Relaxed structures from a DFT study of these cases:
- a 2-atom Bi cluster on Ti(0001)
- a single Bi adatom on Ti(0001)
- a 3-atom Bi cluster on Ti(0001)
- a 4-atom Bi cluster on Ti(0001)
- a 5-atom Bi cluster on Ti(0001)
- a 6-atom Bi cluster on Ti(0001)

They can include metastable forms and reference structures, such as a clean host or a free molecule. Learned potentials proposed many of the starting structures, and made any amorphous part.

A slab (Bi6Ti64, net moment 4.9 μB), relaxed in r2SCAN+rVV10 with the first 32 atoms held:
70
Lattice="11.712 0 0 5.856 10.1429 0 0 0 25.4" pbc="T T F"
Ti 0 0 2
Ti 2.928 0 2
Ti 5.856 0 2
Ti 8.784 0 2
Ti 1.464 2.535 2
Ti 4.392 2.535 2
Ti 7.32 2.535 2
Ti 10.248 2.535 2
Ti 2.928 5.072 2
Ti 5.856 5.072 2
Ti 8.784 5.072 2
Ti 11.712 5.072 2
Ti 4.392 7.607 2
Ti 7.32 7.607 2
Ti 10.248 7.607 2
Ti 13.176 7.607 2
Ti 2.928 1.691 4.313
Ti 5.856 1.691 4.313
Ti 8.784 1.691 4.313
Ti 11.712 1.691 4.313
Ti 4.392 4.226 4.313
Ti 7.32 4.226 4.313
Ti 10.248 4.226 4.313
Ti 13.176 4.226 4.313
Ti 5.856 6.762 4.313
Ti 8.784 6.762 4.313
Ti 11.712 6.762 4.313
Ti 14.64 6.762 4.313
Ti 7.32 9.297 4.313
Ti 10.248 9.297 4.313
Ti 13.176 9.297 4.313
Ti 16.104 9.297 4.313
Ti 4.401 2.365 6.684
Ti 1.654 2.639 6.682
Ti 10.096 2.613 6.685
Ti 11.707 4.855 6.681
Ti 6.003 5.13 6.667
Ti 14.455 5.184 6.682
Ti 10.124 7.706 6.667
Ti 13.319 7.7 6.683
Ti 5.833 9.988 6.667
Ti 8.811 0.049 6.799
Ti 2.787 0.099 6.827
Ti 7.263 2.535 6.799
Ti 8.941 5.144 6.827
Ti 4.377 7.435 6.826
Ti 7.319 7.607 6.813
Ti 11.741 10.094 6.8
Ti 11.726 1.664 8.557
Ti 4.408 4.252 8.555
Ti 11.682 6.763 8.555
Ti 5.831 1.711 9.015
Ti 8.813 1.701 9.015
Ti 7.427 4.233 8.953
Ti 5.862 6.711 9.047
Ti 8.824 6.792 9.046
Ti 16.057 9.201 8.952
Ti 7.274 9.318 9.047
Ti 13.171 9.265 9.016
Ti 10.188 9.387 8.954
Ti 2.876 1.818 9.181
Ti 10.384 4.208 9.181
Ti 13.177 4.227 9.176
Ti 14.556 6.653 9.18
Bi 12.019 2.168 11.148
Bi 3.829 4.254 11.147
Bi 11.975 6.264 11.146
Bi 12.359 2.747 14.256
Bi 3.156 4.26 14.256
Bi 12.303 5.678 14.253

A slab (Bi6Ti64, net moment 7.5 μB), relaxed in RPBE with the first 32 atoms held:
70
Lattice="11.8676 0 0 5.9338 10.2777 0 0 0 25.7376" pbc="T T F"
Ti 0 0 2.027
Ti 2.967 0 2.027
Ti 5.934 0 2.027
Ti 8.9 0 2.027
Ti 1.483 2.569 2.027
Ti 4.451 2.569 2.027
Ti 7.418 2.569 2.027
Ti 10.384 2.569 2.027
Ti 2.967 5.139 2.027
Ti 5.934 5.139 2.027
Ti 8.9 5.139 2.027
Ti 11.867 5.139 2.027
Ti 4.451 7.708 2.027
Ti 7.418 7.708 2.027
Ti 10.384 7.708 2.027
Ti 13.351 7.708 2.027
Ti 2.967 1.713 4.37
Ti 5.934 1.713 4.37
Ti 8.9 1.713 4.37
Ti 11.867 1.713 4.37
Ti 4.451 4.282 4.37
Ti 7.418 4.282 4.37
Ti 10.384 4.282 4.37
Ti 13.351 4.282 4.37
Ti 5.934 6.852 4.37
Ti 8.9 6.852 4.37
Ti 11.867 6.852 4.37
Ti 14.835 6.852 4.37
Ti 7.418 9.421 4.37
Ti 10.384 9.421 4.37
Ti 13.351 9.421 4.37
Ti 16.318 9.421 4.37
Ti 6.084 5.187 6.741
Ti 10.268 7.814 6.742
Ti 5.901 10.124 6.742
Ti 8.919 0.053 6.849
Ti 4.457 2.392 6.773
Ti 7.362 2.558 6.849
Ti 1.659 2.664 6.766
Ti 10.227 2.652 6.773
Ti 11.862 4.94 6.766
Ti 14.665 5.243 6.766
Ti 7.418 7.708 6.818
Ti 13.501 7.802 6.772
Ti 11.905 10.236 6.849
Ti 2.822 0.09 6.872
Ti 9.052 5.22 6.872
Ti 4.445 7.537 6.872
Ti 11.876 1.676 8.691
Ti 4.477 4.308 8.69
Ti 11.832 6.862 8.69
Ti 7.53 4.279 9.011
Ti 16.259 9.325 9.012
Ti 10.331 9.52 9.011
Ti 5.918 1.72 9.08
Ti 8.914 1.723 9.08
Ti 5.964 6.806 9.079
Ti 8.926 6.9 9.079
Ti 7.363 9.418 9.079
Ti 13.354 9.404 9.08
Ti 2.923 1.819 9.214
Ti 10.498 4.267 9.213
Ti 14.765 6.76 9.213
Ti 13.352 4.282 9.283
Bi 12.224 2.263 11.309
Bi 3.794 4.317 11.309
Bi 12.165 6.269 11.308
Bi 12.518 2.793 14.533
Bi 3.188 4.335 14.536
Bi 12.449 5.762 14.536
